Relaxed surfaces of NaMg2Zr3 (P-6m2)

Miller indices refer to the conventional cell with roughly a = 3.2 Å, c = 16.0 Å. A slab's termination, or an adsorbate's site, needn't be the most stable one. Unless it was free, the lattice is the bulk crystal's, which may come from another functional.

A (11-20) slab (14 Mg, 7 Na and 21 Zr atoms), relaxed in r2SCAN+rVV10:
42
Lattice="5.5512 0 0 0 16.2866 0 0 0 24.615" pbc="T T F"
Na 5.309 0 6.688
Mg 1.88 3.202 7.468
Mg 1.88 13.084 7.468
Zr 2.202 8.143 7.631
Zr 0.03 5.885 7.718
Zr 0.03 10.401 7.718
Na 2.505 0 8.704
Mg 4.715 2.998 8.965
Mg 4.715 13.289 8.965
Zr 2.821 5.601 9.157
Zr 2.821 10.685 9.157
Zr 4.549 8.143 9.345
Na 5.32 0 10.465
Mg 1.933 2.912 10.704
Zr 0.028 5.502 10.727
Zr 1.726 8.143 10.673
Zr 0.028 10.784 10.727
Mg 1.933 13.375 10.704
Na 2.538 0 12.308
Mg 4.675 2.849 12.308
Zr 2.818 5.604 12.308
Zr 4.627 8.143 12.308
Zr 2.818 10.682 12.308
Mg 4.675 13.437 12.308
Mg 1.933 2.912 13.911
Zr 0.028 5.502 13.888
Zr 1.726 8.143 13.942
Zr 0.028 10.784 13.888
Mg 1.933 13.375 13.911
Na 5.32 0 14.15
Zr 4.549 8.143 15.27
Zr 2.821 5.601 15.458
Zr 2.821 10.685 15.458
Mg 4.715 2.998 15.65
Mg 4.715 13.289 15.65
Na 2.505 0 15.911
Zr 0.03 5.885 16.897
Zr 0.03 10.401 16.897
Zr 2.202 8.143 16.984
Mg 1.88 3.202 17.147
Mg 1.88 13.084 17.147
Na 5.309 0 17.927

A (10-12) slab (10 Mg, 5 Na and 15 Zr atoms), relaxed in r2SCAN+rVV10 with the first 10 atoms held:
30
Lattice="3.205 0 0 0 17.2067 0 0 0 27.3152" pbc="T T F"
Mg 0 11.429 11.857
Na 1.603 14.52 11.934
Zr 1.603 5.618 12.809
Zr 0 8.325 12.754
Zr 1.603 2.613 13.74
Mg 0 17.015 13.761
Mg 1.603 10.533 14.485
Na 0 13.625 14.561
Zr 0 4.723 15.436
Zr 1.603 7.43 15.382
Zr 1.603 7.301 7.592
Zr 0 9.818 7.708
Mg 0 1.596 8.578
Zr 1.603 4.361 8.697
Na 0 15.444 8.821
Mg 1.603 12.261 9.219
Zr 0 6.598 10.123
Zr 1.603 9.272 10.154
Mg 1.603 0.637 11.134
Zr 0 3.491 11.106
Zr 0 1.676 16.431
Mg 1.603 16.116 16.386
Mg 0 9.662 17.057
Na 1.603 12.699 17.389
Zr 0 6.595 17.883
Zr 1.603 3.854 17.963
Zr 1.603 0.89 18.893
Mg 0 15.379 19.035
Mg 1.603 8.686 19.635
Na 0 11.742 20.308

A (10-13) slab (10 Mg, 5 Na and 15 Zr atoms), relaxed in r2SCAN+rVV10 with the first 12 atoms held:
30
Lattice="3.205 0 0 1.6025 18.2918 0 0 0 27.2492" pbc="T T F"
Mg 3.205 10.189 12.335
Zr 1.603 4.302 12.443
Mg 1.603 16.707 12.55
Zr 3.205 6.989 12.777
Zr 1.603 1.195 12.932
Na 1.603 13.238 12.855
Mg 1.603 8.926 14.807
Zr 3.205 3.039 14.914
Mg 3.205 15.444 15.022
Zr 1.603 5.725 15.248
Na 3.205 11.974 15.326
Zr 1.603 18.223 15.403
Na 1.599 16.173 7.373
Zr 1.603 6.751 7.52
Mg 3.206 1.045 7.615
Zr 3.205 9.227 7.962
Zr 1.604 3.712 8.198
Mg 1.603 11.413 9.822
Zr 3.206 5.698 9.948
Na 3.204 14.552 10.139
Mg 3.205 17.944 10.051
Zr 1.602 8.337 10.31
Zr 3.204 2.444 10.437
Mg 3.205 7.696 17.188
Zr 1.602 1.831 17.296
Mg 1.602 14.312 17.514
Zr 3.206 4.541 17.627
Zr 3.204 17.057 17.727
Na 1.603 10.518 18.225
Mg 1.603 6.475 19.531

A (10-11) slab (10 Mg, 5 Na and 15 Zr atoms), relaxed in r2SCAN+rVV10 with the first 11 atoms held:
30
Lattice="3.205 0 0 1.6025 16.5214 0 0 0 28.2931" pbc="T T F"
Zr 3.205 4.587 12.117
Mg 1.603 1.821 12.585
Zr 3.205 9.603 12.972
Zr 1.603 6.94 13.457
Na 3.205 15.123 13.913
Mg 1.603 12.058 14.329
Zr 1.603 4.121 14.854
Mg 3.205 1.354 15.321
Zr 1.603 9.137 15.708
Zr 3.205 6.473 16.193
Na 1.603 14.656 16.649
Zr 3.205 10.061 7.895
Zr 1.603 7.583 7.955
Na 3.205 16.077 7.957
Mg 1.603 12.877 8.814
Zr 1.603 5.038 9.567
Mg 3.205 2.259 9.86
Zr 1.603 10.169 10.368
Zr 3.205 7.495 10.614
Na 1.603 15.63 10.944
Mg 3.205 12.631 11.632
Mg 3.205 11.614 17.013
Zr 3.205 3.641 17.663
Mg 1.603 0.91 18
Zr 3.205 8.706 18.312
Zr 1.603 6.032 18.831
Mg 1.603 11.046 19.673
Na 3.205 14.179 19.757
Zr 1.603 3.278 20.227
Mg 3.205 0.675 20.648

A (10-14) slab (10 Mg, 5 Na and 15 Zr atoms), relaxed in r2SCAN+rVV10 with the first 10 atoms held:
30
Lattice="3.205 0 0 0 19.7109 0 0 0 25.6068" pbc="T T F"
Zr 1.603 10.394 11.227
Mg 1.603 13.625 11.189
Na 0 16.584 12.087
Mg 0 0.354 12.22
Zr 1.603 3.063 12.947
Zr 1.603 6.207 12.851
Zr 0 8.831 13.52
Mg 0 12.061 13.483
Na 1.603 15.021 14.38
Mg 1.603 18.501 14.513
Na 0 0.432 7.025
Mg 0 3.538 7.655
Zr 1.603 9.271 8.319
Zr 1.603 6.117 8.53
Mg 0 15.048 8.854
Zr 0 11.784 9.041
Na 1.603 18.174 9.541
Mg 1.603 1.866 9.906
Zr 0 7.835 10.529
Zr 0 4.594 10.624
Zr 0 4.629 15.116
Zr 0 1.451 15.295
Mg 1.603 10.55 15.678
Zr 1.603 7.237 15.856
Mg 0 17.081 16.863
Na 0 13.178 17.101
Zr 1.603 3.214 17.337
Zr 1.603 0.061 17.446
Mg 0 9.072 17.834
Zr 0 5.832 17.985

A (31-43) slab (28 Mg, 14 Na and 42 Zr atoms), relaxed in r2SCAN+rVV10 with the first 36 atoms held:
84
Lattice="11.5558 0 0 -2.2223 16.4495 0 0 0 26.5029" pbc="T T F"
Zr 7.556 5.003 11.311
Zr -0.889 10.149 11.263
Na 2.222 15.801 11.287
Mg 9.334 2.309 11.447
Zr 0.889 7.558 11.414
Mg 4 12.808 11.381
Zr 7.556 10.041 12.025
Na -0.889 15.693 12.049
Zr 4.445 4.895 12.073
Mg 0.889 12.7 12.143
Mg 6.222 2.201 12.209
Zr 9.334 7.45 12.176
Zr 1.333 4.787 12.835
Zr 4.445 9.933 12.788
Na 7.556 15.585 12.811
Zr 6.222 7.342 12.938
Mg 9.334 12.591 12.905
Mg 3.111 2.093 12.972
Zr 1.333 9.825 13.55
Zr 9.778 4.679 13.598
Na 4.445 15.477 13.574
Mg 0 1.985 13.734
Zr 3.111 7.234 13.701
Mg 6.222 12.483 13.668
Zr 9.778 9.717 14.312
Na 1.333 15.369 14.336
Zr 6.667 4.571 14.36
Mg 3.111 12.375 14.43
Mg 8.445 1.877 14.496
Zr 0 7.126 14.463
Zr 3.556 4.463 15.122
Zr 6.667 9.609 15.074
Na -1.778 15.261 15.098
Zr 8.445 7.018 15.225
Mg 0 12.267 15.192
Mg 5.333 1.769 15.258
Mg 1.782 3.085 7.761
Zr 0.009 5.691 7.835
Mg 10.295 2.871 8.43
Zr 8.554 5.507 8.45
Zr 0.032 10.345 8.441
Na 0.372 16.094 8.398
Zr 2.081 7.946 8.587
Zr 5.288 5.42 9.125
Zr 8.557 10.371 9.102
Mg 1.855 12.919 9.114
Mg 7.155 2.756 9.189
Zr 10.223 7.857 9.245
Na 8.514 16.015 9.243
Zr 5.274 10.273 9.803
Mg -1.221 12.948 9.83
Na 5.131 15.837 9.823
Mg 4.043 2.546 9.933
Zr 2.26 5.217 9.892
Zr 7.079 7.778 9.968
Zr 10.643 5.064 10.634
Zr 2.245 10.23 10.564
Mg 7.161 12.849 10.617
Mg 0.887 2.336 10.696
Zr 3.964 7.656 10.735
Zr 0.416 4.424 15.849
Zr 5.293 6.917 15.817
Zr 3.559 9.482 15.86
Mg 8.42 12.181 15.929
Na 6.548 15.129 15.997
Mg 2.221 1.772 16.075
Zr 0.412 9.335 16.516
Zr 8.845 4.275 16.611
Zr 2.358 6.778 16.728
Mg 5.298 11.958 16.736
Mg 10.682 1.612 16.768
Zr 5.751 4.313 17.24
Na 3.491 15.074 17.161
Zr 8.877 9.229 17.326
Zr 10.628 6.695 17.449
Mg 2.143 11.881 17.374
Mg 7.55 1.63 17.49
Na 0.094 14.93 17.79
Zr 5.787 8.962 17.901
Zr 7.72 6.573 18.15
Mg -0.927 11.706 18.165
Na 8.191 14.73 18.714
Mg 7.492 11.42 18.874
Na 1.738 9.153 19.407

A (21-32) slab (20 Mg, 10 Na and 30 Zr atoms), relaxed in r2SCAN+rVV10 with the first 24 atoms held:
60
Lattice="8.4797 0 0 -2.4228 16.4212 0 0 0 25.0798" pbc="T T F"
Zr 1.211 7.63 10.643
Zr -0.606 10.198 10.621
Mg 6.663 2.346 11.02
Zr 4.846 5.017 11.012
Mg 1.211 12.78 11.307
Na -0.606 15.751 11.337
Zr 6.663 7.496 11.684
Zr 4.846 10.064 11.662
Mg 3.634 2.212 12.061
Zr 1.817 4.883 12.052
Mg -1.817 12.646 12.347
Na 4.846 15.617 12.377
Zr 3.634 7.362 12.724
Zr 1.817 9.93 12.702
Mg 0.606 2.078 13.101
Zr 7.268 4.749 13.093
Mg 3.634 12.512 13.388
Na 1.817 15.483 13.418
Zr -1.211 9.796 13.743
Zr 0.606 7.228 13.765
Mg 6.057 1.943 14.142
Zr 4.24 4.615 14.133
Mg 0.606 12.378 14.428
Na -1.211 15.349 14.458
Na 0.236 16.267 7.524
Zr 0.093 10.346 7.74
Zr 2.13 8.094 7.765
Mg 7.367 3.094 7.876
Zr 5.274 5.499 8.048
Mg 1.926 12.984 8.161
Zr -1.063 7.746 8.601
Zr 5.576 10.275 8.62
Na 5.33 15.981 8.678
Mg 4.354 2.679 8.926
Zr 2.442 5.276 9.06
Mg -1.069 12.955 9.139
Zr 4.219 7.772 9.697
Zr 2.474 10.352 9.691
Mg 1.225 2.427 9.967
Na 2.369 15.892 10.049
Zr -0.655 5.121 10.051
Mg 4.367 12.9 10.238
Zr 6.091 7.099 14.65
Zr 4.322 9.691 14.73
Mg 2.959 1.814 15.117
Zr 1.298 4.532 15.061
Mg 6.058 12.187 15.462
Zr 3.173 7.046 15.799
Zr 1.142 9.453 15.793
Na 4.259 15.231 16.059
Mg -0.051 2.033 16.226
Zr 6.44 4.609 16.236
Mg 2.886 12.053 16.368
Zr 6.624 9.192 16.666
Zr 0.278 6.755 16.781
Zr 3.321 4.214 16.985
Mg 5.378 1.864 17.111
Na 0.817 15.187 17.165
Mg -0.079 11.702 17.457
Na 5.208 11.834 18.644

A (31-42) slab (28 Mg, 14 Na and 42 Zr atoms), relaxed in r2SCAN+rVV10 with the first 34 atoms held:
84
Lattice="11.5558 0 0 -5.3335 16.3592 0 0 0 26.2023" pbc="T T F"
Zr -0.889 10.35 11.045
Mg 4 13.011 11.038
Zr 7.556 5.212 11.332
Zr 0.889 7.769 11.316
Mg 9.334 2.527 11.594
Na -0.889 15.925 11.571
Zr 7.556 10.278 11.811
Mg 0.889 12.939 11.805
Zr 4.445 5.139 12.098
Zr -2.222 7.697 12.082
Na -4 15.852 12.338
Mg 6.222 2.455 12.36
Zr 4.445 10.205 12.577
Mg -2.222 12.866 12.571
Zr 6.222 7.624 12.849
Zr 1.333 5.067 12.865
Mg 3.111 2.382 13.126
Na 4.445 15.78 13.104
Zr 1.333 10.133 13.344
Mg 6.222 12.794 13.337
Zr 9.778 4.995 13.631
Zr 3.111 7.552 13.615
Mg 0 2.31 13.893
Na 1.333 15.707 13.871
Zr -1.778 10.061 14.11
Mg 3.111 12.721 14.104
Zr 6.667 4.922 14.398
Zr 0 7.479 14.382
Na -1.778 15.635 14.637
Mg 8.445 2.237 14.659
Zr 6.667 9.988 14.877
Mg 0 12.649 14.87
Zr 8.445 7.407 15.148
Zr 3.556 4.85 15.164
Mg 1.858 3.148 7.843
Zr 0.031 5.743 7.839
Na 0.3 16.28 7.835
Zr 0.037 10.405 8.22
Zr 8.567 5.568 8.447
Mg 10.347 2.937 8.534
Zr 2.089 8.022 8.475
Mg 1.844 13.029 8.751
Zr -3.006 10.465 8.881
Na -3.099 16.117 8.856
Zr 5.283 5.517 9.121
Zr -1.334 7.964 9.134
Mg 7.176 2.836 9.303
Na 5.128 15.949 9.348
Mg -1.225 13.088 9.479
Zr 5.287 10.402 9.585
Zr 2.265 5.353 9.91
Zr 7.079 7.909 9.855
Mg 4.077 2.661 10.039
Zr 2.248 10.402 10.339
Mg 7.157 13.013 10.275
Zr -0.918 5.232 10.65
Zr 3.967 7.836 10.634
Na 2.15 16.03 10.568
Mg 0.89 2.511 10.836
Mg 5.315 2.233 15.453
Na -4.984 15.545 15.54
Mg -3.138 12.6 15.603
Zr 5.297 7.342 15.734
Zr 3.562 9.902 15.657
Zr 0.426 4.857 15.893
Mg 2.215 2.193 16.259
Zr 0.406 9.782 16.326
Mg 5.299 12.409 16.415
Zr 8.842 4.742 16.665
Zr 2.369 7.244 16.668
Na 3.513 15.473 16.708
Mg 10.669 2.15 16.925
Zr -2.678 9.718 17.145
Mg 2.142 12.343 17.07
Zr 5.731 4.841 17.297
Zr -0.927 7.189 17.389
Na 0.155 15.549 17.402
Mg 7.498 2.186 17.647
Zr 5.776 9.476 17.732
Mg -0.934 12.255 17.838
Zr 7.723 7.111 18.093
Na -3.344 15.287 18.279
Mg 7.489 11.983 18.577
Na 1.612 9.744 19.252

A (21-33) slab (20 Mg, 10 Na and 30 Zr atoms), relaxed in r2SCAN+rVV10 with the first 24 atoms held:
60
Lattice="8.4797 0 0 0.6057 16.5879 0 0 0 26.2407" pbc="T T F"
Mg 4.24 12.629 11.53
Mg 6.663 2.035 11.62
Zr 1.211 7.332 11.575
Zr 7.874 9.896 11.715
Na 2.423 15.593 11.747
Zr 4.846 4.701 11.779
Zr 6.663 7.133 12.605
Mg 1.211 12.43 12.561
Mg 3.634 1.835 12.65
Zr 4.846 9.697 12.745
Zr 1.817 4.502 12.809
Na 7.874 15.394 12.777
Zr 3.634 6.934 13.635
Mg 6.663 12.231 13.591
Mg 0.606 1.636 13.68
Zr 7.268 4.303 13.839
Zr 1.817 9.498 13.775
Na 4.846 15.195 13.807
Mg 3.634 12.032 14.621
Mg 6.057 1.437 14.71
Zr 0.606 6.735 14.665
Zr 7.268 9.299 14.805
Na 1.817 14.996 14.837
Zr 4.24 4.104 14.869
Mg 1.928 3.255 7.531
Zr 8.515 5.724 7.962
Na 3.046 16.488 7.969
Mg 7.429 2.819 8.481
Zr 2.145 7.891 8.678
Zr 5.47 5.383 8.801
Zr 8.538 10.238 8.832
Na 8.402 15.983 9.15
Mg 1.861 12.9 9.449
Mg 4.329 2.472 9.539
Zr 7.215 7.722 9.616
Zr 5.489 10.205 9.726
Zr 2.467 5.097 9.835
Na 5.378 15.745 10.401
Mg 7.355 12.74 10.472
Mg 1.225 2.176 10.574
Zr 4.2 7.534 10.631
Zr 2.443 10.09 10.739
Zr 7.838 4.876 10.764
Zr 6.01 6.542 15.531
Mg 0.596 11.838 15.655
Mg 3.049 1.32 15.783
Zr 4.266 9.099 15.779
Zr 1.137 3.939 15.89
Na 7.166 14.819 16.098
Mg 8.47 1.148 16.747
Zr 3.101 6.339 16.698
Mg 6.038 11.541 16.714
Zr 6.597 3.87 16.783
Zr 1.152 8.828 16.82
Na 4.084 14.498 17.365
Zr 8.619 6.141 17.608
Zr 6.569 8.509 17.668
Mg 3.006 11.228 17.727
Na 0.813 14.113 18.498
Mg 8.401 10.866 18.653

A (31-41) slab (28 Mg, 14 Na and 42 Zr atoms), relaxed in r2SCAN+rVV10 with the first 32 atoms held:
84
Lattice="11.5558 0 0 3.1112 16.3048 0 0 0 25.8744" pbc="T T F"
Mg 0.889 2.778 10.963
Na 10.667 16.123 11.08
Zr 12.445 7.965 11.209
Zr 7.556 5.411 11.345
Mg 12.445 13.151 11.454
Zr 7.556 10.494 11.585
Mg 9.334 2.741 11.732
Na 7.556 16.087 11.849
Zr 9.334 7.928 11.978
Zr 4.445 5.375 12.114
Mg 9.334 13.115 12.223
Zr 4.445 10.458 12.354
Mg 6.222 2.705 12.501
Na 4.445 16.05 12.618
Zr 6.222 7.892 12.747
Zr 1.333 5.338 12.883
Mg 6.222 13.079 12.992
Zr 12.889 10.421 13.123
Mg 3.111 2.669 13.27
Na 12.889 16.014 13.387
Zr 3.111 7.856 13.515
Zr 9.778 5.302 13.652
Mg 3.111 13.042 13.761
Zr 9.778 10.385 13.892
Mg 11.556 2.632 14.039
Na 9.778 15.978 14.156
Zr 11.556 7.819 14.284
Zr 6.667 5.266 14.421
Mg 11.556 13.006 14.53
Zr 6.667 10.349 14.661
Mg 8.445 2.596 14.808
Na 6.667 15.941 14.925
Na 11.971 16.268 7.345
Zr 11.597 5.8 7.837
Mg 1.889 3.203 7.932
Zr 11.599 10.484 8.039
Zr 8.573 5.639 8.445
Zr 2.103 8.11 8.35
Mg 13.447 13.102 8.412
Na 8.511 16.288 8.402
Mg 10.354 2.988 8.637
Zr 8.575 10.558 8.677
Na 5.115 16.085 8.923
Zr 10.243 8.083 9.024
Zr 5.292 5.615 9.125
Mg 10.354 13.229 9.116
Mg 7.207 2.902 9.413
Zr 5.29 10.512 9.354
Zr 7.09 8.036 9.737
Zr 2.264 5.502 9.895
Mg 7.181 13.176 9.909
Zr 2.25 10.554 10.129
Na 13.709 16.182 10.108
Mg 4.068 2.813 10.178
Zr 3.972 8.005 10.527
Zr 10.629 5.407 10.65
Mg 4.064 13.171 10.703
Zr 10.642 10.586 10.884
Zr 8.472 7.783 14.917
Zr 3.593 5.246 15.126
Mg 8.426 12.988 15.266
Zr 3.582 10.304 15.409
Mg 5.309 2.615 15.579
Zr 5.329 7.752 15.634
Zr 11.977 5.298 15.92
Mg 5.319 12.857 16.039
Zr 11.971 10.166 16.165
Na 3.617 15.901 16.21
Mg 2.215 2.72 16.371
Zr 2.45 7.702 16.594
Zr 8.789 5.185 16.675
Mg 13.646 12.789 16.691
Zr 8.832 10.166 16.896
Na 11.81 15.87 16.916
Mg 10.635 2.661 17.04
Zr 5.653 5.277 17.307
Zr 10.547 7.64 17.3
Zr 5.718 10 17.544
Mg 10.584 12.708 17.507
Mg 7.462 2.671 17.787
Na 8.275 15.996 17.825
Zr 7.659 7.616 17.929
Mg 7.485 12.545 18.247
Na 4.245 12.922 19.153

A (21-31) slab (20 Mg, 10 Na and 30 Zr atoms), relaxed in r2SCAN+rVV10 with the first 22 atoms held:
60
Lattice="8.4797 0 0 3.0284 16.3204 0 0 0 25.3208" pbc="T T F"
Zr 9.691 7.902 10.826
Na 7.874 16.051 11.001
Mg 9.691 13.084 11.16
Zr 4.846 5.318 11.361
Mg 6.663 2.652 11.539
Zr 4.846 10.396 11.688
Zr 6.663 7.834 11.873
Na 4.846 15.983 12.048
Mg 6.663 13.016 12.207
Zr 1.817 5.25 12.407
Mg 3.634 2.585 12.586
Zr 10.297 10.328 12.735
Zr 3.634 7.767 12.92
Na 10.297 15.916 13.094
Mg 3.634 12.949 13.254
Zr 7.268 5.183 13.454
Mg 0.606 2.517 13.633
Zr 7.268 10.261 13.781
Zr 9.085 7.699 13.967
Na 7.268 15.848 14.141
Mg 9.085 12.881 14.301
Zr 4.24 5.115 14.501
Na 5.736 0.011 7.189
Zr 8.571 10.418 7.752
Zr 2.131 8.173 7.926
Mg 10.412 13.094 7.992
Mg 7.362 3.086 8.364
Zr 5.274 5.574 8.371
Na 5.38 16.217 8.385
Zr 5.568 10.398 8.621
Zr 7.413 7.872 8.771
Mg 7.406 13.109 8.975
Mg 4.349 2.79 9.423
Zr 2.445 5.444 9.399
Zr 2.471 10.561 9.693
Na 10.846 16.12 9.722
Zr 4.222 7.976 9.872
Mg 4.382 13.133 10.059
Zr 7.813 5.344 10.38
Mg 1.224 2.693 10.52
Zr 7.849 10.446 10.629
Mg 6.069 2.511 14.68
Zr 4.316 10.218 14.731
Zr 6.081 7.634 14.884
Mg 6.049 12.785 15.379
Na 4.111 15.772 15.399
Zr 1.283 5.095 15.453
Mg 2.949 2.377 15.674
Zr 9.558 10.091 15.857
Zr 3.13 7.665 15.996
Mg 3.031 12.534 16.42
Zr 6.437 5.218 16.594
Zr 6.556 9.918 16.744
Mg 8.421 2.66 16.77
Na 9.578 15.726 16.777
Zr 8.707 7.452 16.999
Zr 3.324 4.912 17.375
Mg 8.4 12.499 17.366
Mg 5.359 2.543 17.655
Na 6.319 15.641 17.924
